Relaxed structures from a DFT study of interstitial H near the interface of nitrided SiO2 on the polar faces of 4H-SiC

They can include metastable forms and reference structures, such as a clean host or a free molecule. Learned potentials proposed many of the starting structures, and made any amorphous part.

A periodic cell (C83H4N13O62Si122, net moment 1 μB), relaxed in HSE06:
284
Lattice="11.0972 0 0 -0.4268 11.089 0 -0.4669 -0.38 26.8402" pbc="T T T"
Si 2.045 8.473 0.369
C 8.005 0.665 0.57
C 0.154 7.904 0.597
C 2.055 2.008 0.732
C 10.151 2.904 0.837
C 6.339 6.501 0.8
C 1.241 5.023 0.885
N 8.395 8.751 0.94
N 5.432 9.52 0.933
N 2.462 10.159 0.885
N 10.566 10.929 0.929
N 5.025 1.329 0.968
N 7.114 3.573 1.014
N 4.213 4.248 1.024
N 9.264 5.782 1.054
C 3.294 7.317 1.117
Si 9.752 1.098 1.337
Si 10.071 9.249 1.336
Si 7.129 9.97 1.303
Si 1.603 0.252 1.372
Si 6.7 1.864 1.388
Si 3.782 2.546 1.401
Si 8.066 7.04 1.446
Si 5.057 7.832 1.416
Si 4.153 10.694 1.391
Si 0.792 3.291 1.451
Si 8.797 4.102 1.474
Si 5.863 4.746 1.474
Si 2.965 5.479 1.474
Si -0.13 6.225 1.472
H 2.978 7.595 2.141
C 9.714 1.1 3.241
C 10.163 9.207 3.243
C 7.164 9.999 3.23
C 1.618 0.336 3.264
C 6.739 1.824 3.276
C 3.742 2.551 3.295
C 0.779 3.299 3.318
C 8.86 4.054 3.337
C 5.887 4.8 3.34
C -0.08 6.261 3.334
C 8.019 7.025 3.321
C 5.072 7.754 3.314
C 4.163 10.696 3.28
C 2.913 5.507 3.352
C 2.052 8.465 3.564
Si 6.305 0.111 3.908
Si 3.318 0.832 3.925
Si 0.333 1.57 3.901
Si 8.437 2.32 3.92
Si 5.455 3.059 3.929
Si 10.578 4.53 3.942
Si 9.73 7.505 3.936
Si 6.757 8.269 3.931
Si 0.745 9.72 3.92
Si 8.871 10.457 3.878
Si 2.486 3.785 3.955
Si 7.588 5.299 3.957
Si 4.618 6.031 3.961
Si 1.618 6.715 3.983
Si 3.788 8.988 3.963
C 6.302 0.111 5.809
C 3.318 0.842 5.818
C 0.33 1.579 5.795
C 8.44 2.322 5.81
C 5.459 3.067 5.817
C 2.476 3.799 5.834
C 10.577 4.542 5.823
C 7.585 5.299 5.835
C 4.608 6.035 5.841
C 9.723 7.509 5.822
C 6.74 8.258 5.826
C 0.748 9.718 5.822
C 8.865 10.454 5.782
C 1.613 6.746 5.864
C 3.759 8.985 5.854
Si 1.608 0.349 6.429
Si 9.719 1.084 6.414
Si 6.734 1.834 6.439
Si 3.756 2.57 6.439
Si 0.762 3.307 6.43
Si 8.861 4.057 6.427
Si -0.105 6.272 6.447
Si 10.142 9.233 6.443
Si 7.159 9.977 6.439
Si 5.881 4.796 6.452
Si 2.907 5.526 6.457
Si 8.015 7.023 6.453
Si 5.036 7.756 6.464
Si 2.036 8.487 6.454
Si 4.173 10.711 6.457
C 1.608 0.347 8.305
C 9.714 1.084 8.292
C 6.73 1.843 8.328
C 3.758 2.583 8.315
C 0.758 3.316 8.31
C 8.852 4.069 8.298
C 5.873 4.8 8.336
C 2.904 5.539 8.328
C -0.113 6.287 8.317
C 8.008 7.023 8.341
C 5.02 7.756 8.347
C 10.14 9.24 8.332
C 7.15 9.979 8.328
C 4.164 10.712 8.345
C 2.028 8.492 8.35
Si 2.058 2.061 8.908
Si 10.115 2.818 8.883
Si 1.185 5.076 8.911
Si -0.094 -0.123 8.954
Si 8.01 0.612 8.954
Si 5.021 1.35 8.965
Si 7.156 3.573 8.954
Si 4.169 4.306 8.973
Si 9.29 5.784 8.957
Si 6.297 6.526 8.969
Si 3.31 7.26 8.982
Si 0.313 8.002 8.975
Si 8.434 8.754 8.962
Si 5.444 9.478 8.972
Si 2.451 10.217 8.979
C 10.103 2.822 10.729
C 8.007 0.622 10.847
C 2.063 2.056 10.766
C 7.158 3.585 10.844
C 1.181 5.095 10.767
C -0.091 -0.108 10.855
C 5.01 1.355 10.854
C 4.164 4.316 10.875
C 9.289 5.788 10.852
C 6.292 6.533 10.858
C 3.295 7.258 10.884
C 0.295 8.005 10.879
C 8.43 8.768 10.851
C 5.431 9.474 10.867
C 2.439 10.217 10.886
Si 0.749 3.322 11.159
Si 8.006 7.036 11.448
Si 1.606 0.385 11.521
Si 9.727 1.133 11.45
Si 6.718 1.863 11.453
Si 3.721 2.589 11.479
Si 8.884 4.052 11.451
Si 5.883 4.81 11.49
Si 2.858 5.529 11.504
Si -0.104 6.263 11.505
Si 5.002 7.742 11.509
Si 1.999 8.484 11.505
Si 10.133 9.272 11.489
Si 7.136 9.99 11.47
Si 4.155 10.715 11.48
C 0.745 3.322 12.881
C 9.741 1.166 13.345
C 6.697 1.881 13.317
C 8.009 7.053 13.307
C 3.699 2.607 13.382
C 8.916 4.046 13.365
C 5.917 4.828 13.396
C 2.83 5.497 13.435
C 4.978 7.72 13.425
C 1.975 8.48 13.387
C 10.121 9.311 13.393
C 7.119 10.005 13.353
C 4.145 10.706 13.368
C 1.603 0.413 13.505
C -0.116 6.245 13.453
Si 0.37 1.836 13.906
Si 8.419 2.355 13.928
Si 2.221 3.731 13.895
Si -0.361 4.377 13.908
Si 7.673 5.326 13.926
Si 3.69 8.978 13.946
Si 6.263 0.159 13.951
Si 3.345 0.886 14.019
Si 5.433 3.126 13.991
Si 4.558 5.961 14.046
Si 9.689 7.578 13.954
Si 6.711 8.258 13.978
Si 8.81 10.553 13.955
Si 1.575 6.731 14.096
Si 0.724 9.742 14.077
C 0.745 3.297 15.194
O 7.954 5.453 15.538
H 6.724 8.252 15.458
O 3.65 0.978 15.642
O 8.399 2.199 15.564
O 3.48 8.939 15.568
O 8.55 10.749 15.586
N 6.302 0.421 15.688
N 5.385 3.117 15.748
O 4.537 5.687 15.678
N 9.507 7.781 15.659
N 0.727 9.437 15.822
N 1.628 6.806 15.875
Si 7.92 0.769 16.186
Si 5.068 1.483 16.293
H 0.73 3.27 16.282
Si 2.119 8.451 16.304
Si 8.977 6.336 16.423
Si 5.008 4.516 16.711
O 10.343 5.459 16.699
Si -0.635 8.784 16.691
Si 0.591 6.273 17.175
O 6.101 5.228 17.674
O 8.198 6.823 17.72
O 0.018 7.702 17.721
O 7.877 0.909 17.758
O 3.914 3.963 17.807
O 2.558 8.48 17.836
O 9.713 9.679 17.812
O 4.926 1.555 17.909
Si 6.853 6.394 18.488
O 1.114 5.671 18.607
O 0.301 0.639 18.671
Si 3.993 2.625 18.725
O 5.958 7.728 18.701
O 2.514 2.009 18.867
Si 9.992 10.522 19.153
Si 7.605 0.454 19.27
Si 2.448 8.888 19.379
O 6.034 10.387 19.358
O 2.064 10.46 19.43
Si 1.698 0.785 19.479
O 9.014 -0.13 19.746
Si 5.53 8.881 19.757
O 7.409 5.792 19.862
Si 0.629 6.406 20.009
O 3.937 8.81 19.991
O 7.406 1.82 20.105
O 10.084 6.302 20.119
O 1.411 7.851 20.095
O 4.575 2.861 20.203
O -0.408 9.909 20.518
Si 8.753 5.572 20.725
O 8.946 3.953 20.872
O 1.294 1.039 21.038
O 6.208 8.49 21.166
Si 7.896 2.792 21.315
O 1.092 5.615 21.348
Si 0.581 -0.249 21.741
Si 5.136 2.762 21.71
O 6.544 3.564 21.808
O 5.601 1.267 22.143
O 8.381 6.21 22.15
O 7.684 10.42 22.112
O 8.558 1.894 22.495
Si 6.628 9.274 22.5
O 10.517 0.196 22.745
O 3.988 3.25 22.724
O 1.284 10.137 22.651
Si 1.228 5.848 22.934
Si 8.949 0.395 22.976
O 2.234 7.095 23.171
O 5.361 9.986 23.191
Si 7.553 6.627 23.45
Si 5.332 0.41 23.484
O 7.288 8.215 23.498
O 3.743 0.594 23.636
O 1.885 4.535 23.578
O 6.122 5.888 23.649
O -0.161 6.121 23.718
Si 2.161 10.61 23.922
Si 3.172 3.701 24.038
O 3.045 9.361 24.355
O 8.577 0.033 24.528
Si 2.786 7.804 24.501
O 8.469 6.276 24.701
O 6.12 0.925 24.822
O 4.203 4.575 24.914
Si 5.137 5.88 24.925
O 2.562 2.585 25.031
Si 9.994 5.966 25.035
O 4.179 7.17 24.964
O 1.648 0.134 25.082
O -0.071 2.055 25.256
O 8.275 2.35 25.399
Si 7.592 0.859 25.532
O 10.021 4.399 25.461
O 1.651 7.754 25.63
Si 1.439 1.625 25.691
Si 9.747 2.859 25.859
O -0.729 7.105 26.123
O 6.065 5.959 26.237
H 0.812 4.648 26.633

A periodic cell (C83H4N13O62Si122, charge -1), relaxed in HSE06:
284
Lattice="11.0972 0 0 -0.4268 11.089 0 -0.4669 -0.38 26.8402" pbc="T T T"
Si 2.061 8.471 0.425
C 8.014 0.659 0.575
C 0.169 7.899 0.613
C 2.064 2.008 0.736
C 10.159 2.899 0.844
C 6.358 6.495 0.806
N 2.49 10.188 0.847
C 1.249 5.019 0.891
N 8.408 8.746 0.946
N 5.444 9.515 0.932
N 10.578 10.923 0.934
N 5.038 1.33 0.968
N 7.127 3.569 1.018
N 4.228 4.238 1.021
N 9.278 5.778 1.059
C 3.34 7.281 1.063
Si 9.765 1.088 1.345
Si 7.136 9.96 1.31
Si 1.623 0.242 1.38
Si 6.707 1.861 1.395
Si 3.794 2.543 1.406
Si 5.065 7.82 1.415
Si 10.087 9.242 1.358
Si 4.158 10.69 1.39
Si 0.802 3.291 1.458
Si 8.806 4.101 1.483
Si 5.873 4.742 1.477
Si 2.982 5.481 1.467
Si -0.114 6.226 1.492
Si 8.078 7.035 1.452
H 2.999 7.57 2.08
C 9.717 1.095 3.246
C 7.165 9.996 3.235
C 1.621 0.327 3.268
C 6.742 1.818 3.281
C 3.743 2.55 3.299
C 0.781 3.295 3.324
C 8.864 4.05 3.344
C 5.889 4.796 3.343
C 2.912 5.513 3.347
C -0.08 6.258 3.348
C 8.016 7.022 3.327
C 5.063 7.754 3.312
C 10.16 9.205 3.258
C 4.16 10.69 3.28
C 2.032 8.461 3.429
Si 6.296 0.1 3.905
Si 3.317 0.825 3.92
Si 0.342 1.559 3.901
Si 8.44 2.315 3.921
Si 5.455 3.056 3.928
Si 10.585 4.533 3.946
Si 9.732 7.504 3.938
Si 6.744 8.266 3.928
Si 3.709 8.966 3.933
Si 0.787 9.668 3.906
Si 8.876 10.449 3.883
Si 2.488 3.796 3.95
Si 7.589 5.297 3.958
Si 4.613 6.034 3.952
Si 1.629 6.782 3.962
C 6.3 0.109 5.811
C 3.316 0.839 5.819
C 0.329 1.577 5.798
C 8.439 2.32 5.813
C 5.459 3.064 5.818
C 2.476 3.797 5.834
C 10.576 4.538 5.829
C 7.585 5.297 5.838
C 4.606 6.034 5.839
C 9.722 7.508 5.828
C 6.738 8.256 5.827
C 3.759 8.983 5.845
C 0.738 9.723 5.824
C 8.861 10.453 5.789
C 1.61 6.736 5.862
Si 1.603 0.339 6.423
Si 9.719 1.081 6.411
Si 6.732 1.83 6.434
Si 3.753 2.566 6.432
Si 0.763 3.304 6.425
Si 8.861 4.056 6.424
Si 5.877 4.796 6.446
Si 2.9 5.529 6.447
Si -0.097 6.272 6.44
Si 8.015 7.023 6.448
Si 2.031 8.485 6.424
Si 10.146 9.235 6.438
Si 7.157 9.975 6.434
Si 4.169 10.699 6.447
Si 5.027 7.76 6.452
C 1.607 0.348 8.307
C 9.713 1.083 8.294
C 6.728 1.84 8.329
C 3.757 2.581 8.315
C 0.758 3.314 8.313
C 8.85 4.067 8.3
C 5.871 4.798 8.336
C 2.903 5.537 8.328
C -0.116 6.285 8.318
C 8.005 7.021 8.342
C 5.017 7.754 8.345
C 2.026 8.49 8.343
C 10.137 9.238 8.336
C 7.148 9.976 8.33
C 4.162 10.711 8.345
Si -0.094 -0.126 8.949
Si 8.009 0.61 8.949
Si 2.057 2.059 8.903
Si 10.115 2.817 8.879
Si 7.154 3.572 8.948
Si 1.185 5.076 8.905
Si 5.018 1.347 8.958
Si 4.166 4.305 8.966
Si 9.289 5.784 8.951
Si 6.293 6.525 8.963
Si 3.306 7.261 8.972
Si 0.314 8.002 8.966
Si 8.432 8.752 8.958
Si 5.44 9.476 8.965
Si 2.449 10.213 8.969
C 10.101 2.821 10.729
C 8.005 0.621 10.847
C 2.062 2.055 10.766
C 7.156 3.584 10.844
C 1.18 5.094 10.766
C -0.092 -0.109 10.856
C 5.008 1.354 10.854
C 4.163 4.314 10.875
C 9.287 5.787 10.853
C 6.29 6.531 10.858
C 3.293 7.258 10.882
C 0.293 8.004 10.879
C 8.428 8.767 10.851
C 5.428 9.472 10.866
C 2.437 10.215 10.885
Si 0.748 3.321 11.154
Si 9.726 1.132 11.445
Si 6.716 1.861 11.447
Si 8.882 4.051 11.445
Si 8.004 7.035 11.444
Si 1.605 0.383 11.514
Si 3.72 2.588 11.474
Si 5.881 4.809 11.484
Si 2.857 5.528 11.498
Si -0.105 6.263 11.498
Si 4.999 7.741 11.502
Si 1.997 8.483 11.499
Si 10.132 9.27 11.483
Si 7.133 9.988 11.465
Si 4.152 10.714 11.474
C 0.744 3.321 12.879
C 9.739 1.166 13.344
C 6.695 1.88 13.316
C 8.008 7.052 13.307
C 3.697 2.607 13.382
C 8.915 4.045 13.363
C 5.915 4.827 13.396
C 2.829 5.497 13.435
C 4.976 7.719 13.424
C 1.973 8.479 13.388
C 10.119 9.31 13.392
C 7.117 10.004 13.352
C 4.143 10.705 13.367
C 1.601 0.413 13.505
C -0.118 6.244 13.453
Si 6.26 0.158 13.947
Si 0.368 1.835 13.902
Si 8.418 2.355 13.923
Si 2.22 3.731 13.892
Si -0.363 4.376 13.903
Si 7.673 5.326 13.923
Si 3.688 8.977 13.943
Si 3.343 0.885 14.016
Si 5.432 3.126 13.987
Si 4.557 5.961 14.042
Si 9.687 7.577 13.95
Si 6.709 8.258 13.974
Si 8.809 10.552 13.951
Si 1.573 6.729 14.093
Si 0.722 9.742 14.073
C 0.743 3.297 15.192
O 7.955 5.451 15.538
H 6.723 8.252 15.455
O 3.648 0.978 15.641
O 8.396 2.2 15.562
O 3.48 8.937 15.567
O 8.547 10.749 15.585
N 6.3 0.421 15.687
N 5.384 3.118 15.748
O 4.537 5.689 15.678
N 9.508 7.78 15.658
N 0.726 9.438 15.821
N 1.624 6.805 15.878
Si 7.917 0.769 16.181
Si 5.067 1.483 16.29
H 0.728 3.271 16.28
Si 2.117 8.451 16.301
Si 8.976 6.336 16.422
Si 5.009 4.517 16.708
O 10.341 5.46 16.709
Si -0.636 8.785 16.688
Si 0.589 6.277 17.18
O 6.1 5.231 17.675
O 8.195 6.827 17.717
O 0.015 7.706 17.723
O 7.874 0.913 17.754
O 3.917 3.965 17.809
O 2.555 8.483 17.835
O 9.711 9.681 17.81
O 4.926 1.556 17.907
Si 6.852 6.398 18.488
O 1.11 5.678 18.615
O 0.3 0.643 18.66
Si 3.994 2.625 18.724
O 5.956 7.732 18.701
O 2.513 2.013 18.858
Si 9.992 10.527 19.148
Si 7.604 0.46 19.267
Si 2.446 8.894 19.378
O 6.035 10.392 19.356
O 2.064 10.467 19.425
Si 1.696 0.791 19.472
O 9.015 -0.121 19.739
Si 5.53 8.886 19.759
O 7.409 5.799 19.863
Si 0.626 6.414 20.018
O 3.937 8.817 19.987
O 7.404 1.826 20.101
O 10.079 6.309 20.124
O 1.408 7.861 20.095
O 4.572 2.854 20.204
O -0.407 9.919 20.514
Si 8.749 5.577 20.733
O 8.941 3.956 20.87
O 1.287 1.052 21.027
O 6.209 8.496 21.165
Si 7.89 2.797 21.315
O 1.088 5.63 21.359
Si 0.581 -0.236 21.739
Si 5.131 2.765 21.715
O 6.538 3.572 21.8
O 7.688 10.424 22.104
O 5.607 1.274 22.15
O 8.373 6.209 22.156
O 8.552 1.897 22.492
Si 6.632 9.28 22.502
O 1.288 10.154 22.64
O 10.512 0.208 22.737
O 3.98 3.255 22.721
Si 8.944 0.4 22.979
Si 1.218 5.854 22.952
O 2.213 7.103 23.197
O 5.367 9.993 23.187
Si 5.335 0.415 23.493
Si 7.551 6.63 23.462
O 7.296 8.221 23.494
O 3.747 0.601 23.633
O 1.879 4.534 23.573
O 6.118 5.899 23.654
O -0.176 6.115 23.724
Si 2.163 10.616 23.923
Si 3.166 3.705 24.042
O 3.051 9.366 24.332
O 8.572 0.028 24.524
Si 2.77 7.816 24.53
O 8.467 6.282 24.71
O 6.127 0.926 24.826
O 4.2 4.582 24.906
Si 5.13 5.89 24.934
O 2.563 2.585 25.028
O 4.174 7.179 24.954
O 1.643 0.143 25.068
Si 9.991 5.967 25.056
O -0.066 2.059 25.258
O 8.284 2.34 25.399
Si 7.597 0.853 25.547
O 10.013 4.395 25.46
Si 1.442 1.626 25.703
O 1.643 7.801 25.656
Si 9.752 2.856 25.872
O -0.72 7.102 26.134
O 6.064 5.959 26.236
H 0.811 4.649 26.639

A periodic cell (C83H3N13O62Si122), relaxed in r2SCAN:
283
Lattice="11.0972 0 0 -0.4268 11.089 0 -0.4669 -0.38 26.8402" pbc="T T T"
Si 1.992 8.538 0.485
C 7.968 0.696 0.553
C 0.11 7.964 0.558
C 2.016 2.074 0.701
C 10.121 2.944 0.813
C 6.224 6.557 0.826
N 2.426 10.265 0.792
N 4.99 1.388 0.941
C 1.215 5.09 0.887
N 8.347 8.777 0.901
N 5.379 9.55 0.932
N 10.533 10.967 0.882
N 7.07 3.619 0.997
N 4.147 4.351 1.04
N 9.212 5.826 1.026
Si 1.576 0.314 1.313
Si 9.725 1.13 1.308
Si 10.027 9.28 1.28
Si 7.089 9.991 1.282
Si 6.67 1.902 1.367
Si 3.742 2.611 1.381
Si 0.767 3.341 1.431
Si -0.169 6.275 1.444
Si 8.006 7.08 1.437
Si 4.113 10.746 1.357
Si 8.763 4.137 1.452
Si 5.812 4.79 1.478
Si 4.935 7.91 1.534
Si 2.885 5.587 1.602
C 3.01 7.607 1.648
C 1.637 0.317 3.207
C 9.716 1.103 3.213
C 2.281 8.256 3.163
C 10.191 9.191 3.183
C 7.176 9.998 3.214
C 6.738 1.828 3.257
C 3.743 2.545 3.279
C 0.781 3.289 3.3
C 8.859 4.06 3.316
C 5.889 4.801 3.344
C -0.062 6.26 3.311
C 8.035 7.028 3.312
C 4.166 10.684 3.257
C 2.923 5.452 3.429
C 5.13 7.743 3.377
Si 0.848 9.628 3.744
Si 8.898 10.455 3.848
Si 6.312 0.108 3.888
Si 3.331 0.82 3.894
Si 0.34 1.547 3.872
Si 8.44 2.321 3.9
Si 5.458 3.056 3.922
Si 10.584 4.527 3.925
Si 9.75 7.496 3.908
Si 6.797 8.269 3.945
Si 2.487 3.747 3.97
Si 7.595 5.3 3.951
Si 4.634 6.019 3.992
Si 1.659 6.69 3.969
Si 3.824 8.953 3.951
C 0.81 9.664 5.701
C 6.32 0.101 5.795
C 3.338 0.831 5.792
C 0.347 1.556 5.769
C 8.454 2.313 5.794
C 5.47 3.057 5.811
C 2.484 3.774 5.843
C 10.592 4.529 5.809
C 7.599 5.291 5.83
C 1.63 6.742 5.843
C 9.74 7.494 5.798
C 6.767 8.252 5.834
C 3.772 8.972 5.834
C 8.893 10.441 5.755
C 4.625 6.023 5.86
Si 1.633 0.312 6.374
Si 9.737 1.071 6.396
Si 6.749 1.824 6.43
Si 3.769 2.553 6.436
Si 0.772 3.285 6.423
Si 8.876 4.047 6.419
Si -0.086 6.261 6.432
Si 8.036 7.013 6.449
Si 2.063 8.467 6.437
Si 10.184 9.214 6.386
Si 7.185 9.97 6.43
Si 4.19 10.698 6.44
Si 5.897 4.783 6.456
Si 2.917 5.511 6.452
Si 5.055 7.749 6.461
C 1.625 0.321 8.268
C 9.731 1.071 8.278
C 6.747 1.83 8.322
C 3.774 2.565 8.312
C 0.77 3.297 8.302
C 8.868 4.055 8.293
C 5.89 4.786 8.339
C 2.916 5.524 8.325
C -0.096 6.272 8.306
C 8.028 7.01 8.336
C 5.037 7.747 8.344
C 2.047 8.477 8.335
C 10.171 9.228 8.294
C 7.172 9.97 8.32
C 4.183 10.7 8.333
Si 8.029 0.601 8.949
Si 2.07 2.04 8.893
Si 10.131 2.804 8.88
Si 1.199 5.058 8.908
Si 8.459 8.744 8.945
Si -0.501 10.95 8.933
Si 5.039 1.336 8.96
Si 7.173 3.56 8.954
Si 4.183 4.291 8.97
Si 9.308 5.77 8.952
Si 6.315 6.515 8.967
Si 3.327 7.247 8.976
Si 0.332 7.989 8.96
Si 5.463 9.468 8.967
Si 2.47 10.203 8.964
C 10.118 2.809 10.73
C -0.075 -0.122 10.843
C 8.023 0.61 10.846
C 2.075 2.039 10.757
C 7.173 3.572 10.846
C 1.195 5.078 10.767
C 8.45 8.756 10.841
C 5.027 1.342 10.853
C 4.178 4.302 10.875
C 9.305 5.774 10.851
C 6.308 6.521 10.858
C 3.311 7.246 10.881
C 0.311 7.992 10.871
C 5.448 9.463 10.864
C 2.456 10.205 10.878
Si 0.764 3.306 11.168
Si 9.744 1.119 11.449
Si 8.023 7.025 11.448
Si 1.621 0.37 11.513
Si 6.734 1.849 11.458
Si 3.735 2.574 11.477
Si 8.899 4.04 11.454
Si 5.897 4.797 11.492
Si 2.872 5.516 11.504
Si -0.089 6.251 11.503
Si 5.017 7.731 11.508
Si 2.014 8.473 11.503
Si 10.15 9.259 11.484
Si 7.154 9.977 11.469
Si 4.171 10.703 11.48
C 0.762 3.308 12.893
C 9.754 1.153 13.348
C 6.712 1.867 13.325
C 8.023 7.04 13.31
C 3.714 2.592 13.386
C 8.929 4.035 13.372
C 5.928 4.816 13.401
C 2.846 5.488 13.44
C 4.992 7.71 13.428
C 1.99 8.471 13.389
C 10.136 9.298 13.392
C 7.135 9.992 13.358
C 4.16 10.695 13.372
C 1.618 0.4 13.506
C -0.102 6.235 13.457
Si 0.385 1.821 13.918
Si 8.434 2.344 13.935
Si 2.24 3.72 13.908
Si -0.347 4.366 13.918
Si 7.684 5.314 13.934
Si 6.277 0.145 13.962
Si 3.358 0.872 14.027
Si 5.448 3.113 13.999
Si 9.701 7.567 13.96
Si 6.724 8.246 13.986
Si 3.705 8.968 13.951
Si 8.827 10.539 13.96
Si 4.573 5.953 14.051
Si 1.59 6.721 14.101
Si 0.736 9.732 14.081
C 0.761 3.286 15.216
H 6.735 8.237 15.467
O 8.414 2.188 15.575
O 7.956 5.441 15.551
O 3.495 8.934 15.575
O 8.568 10.736 15.595
N 6.315 0.407 15.705
O 3.658 0.962 15.654
O 4.554 5.688 15.688
N 9.514 7.772 15.665
N 5.396 3.105 15.759
N 0.735 9.434 15.832
N 1.639 6.8 15.884
Si 7.937 0.756 16.201
Si 5.076 1.47 16.312
H 0.746 3.264 16.305
Si 2.133 8.448 16.314
Si 8.981 6.328 16.435
Si 5.014 4.508 16.719
O 10.349 5.452 16.716
Si -0.635 8.782 16.699
Si 0.601 6.269 17.187
O 6.108 5.211 17.692
O 8.202 6.819 17.733
O 0.021 7.701 17.732
O 7.901 0.9 17.774
O 3.905 3.96 17.806
O 2.572 8.472 17.846
O 9.691 9.671 17.815
O 4.923 1.551 17.931
Si 6.849 6.394 18.496
O 1.126 5.677 18.623
O 0.281 0.635 18.682
Si 3.982 2.629 18.737
O 5.944 7.728 18.688
O 2.497 2.02 18.884
Si 9.976 10.509 19.16
Si 7.603 0.451 19.286
Si 2.446 8.899 19.385
O 6.024 10.39 19.361
O 2.064 10.473 19.42
Si 1.682 0.789 19.488
O 9.005 -0.144 19.782
Si 5.522 8.879 19.753
O 7.398 5.811 19.884
Si 0.631 6.424 20.017
O 3.932 8.819 20.008
O 7.398 1.824 20.113
O 10.084 6.312 20.123
O 1.405 7.873 20.105
O 4.558 2.884 20.217
O -0.412 9.873 20.509
Si 8.751 5.587 20.737
O 8.941 3.965 20.883
O 1.274 1.014 21.055
O 6.203 8.471 21.158
Si 7.893 2.798 21.323
O 1.112 5.65 21.359
Si 0.561 -0.287 21.741
Si 5.122 2.771 21.725
O 6.539 3.558 21.826
O 5.548 1.255 22.135
O 7.59 10.443 22.138
O 8.389 6.233 22.163
O 8.563 1.896 22.499
Si 6.558 9.265 22.507
O 10.477 0.138 22.734
O 1.258 10.092 22.657
O 3.998 3.281 22.76
Si 8.918 0.387 22.981
Si 1.2 5.868 22.951
O 5.255 9.948 23.175
O 2.187 7.113 23.274
Si 5.273 0.391 23.472
Si 7.537 6.633 23.454
O 7.216 8.212 23.512
O 3.686 0.562 23.643
O 1.827 4.526 23.569
O 6.151 5.813 23.654
O -0.219 6.135 23.677
Si 3.143 3.745 24.046
Si 2.079 10.609 23.952
O 8.568 0.046 24.544
O 2.865 9.367 24.549
Si 2.808 7.784 24.597
O 8.441 6.335 24.729
O 6.09 0.912 24.794
O 4.316 7.299 24.821
O 4.111 4.691 24.925
Si 5.142 5.923 24.906
O 1.536 0.197 25.043
O 2.567 2.61 25.037
Si 9.97 6.009 25.018
O -0.107 2.131 25.211
O 8.228 2.381 25.377
Si 7.558 0.878 25.519
O 9.982 4.449 25.466
Si 1.393 1.688 25.666
Si 9.702 2.903 25.837
O 1.907 7.473 25.891
O -0.669 7.181 26.04
O 6.014 6.001 26.259
H 0.858 4.721 26.639
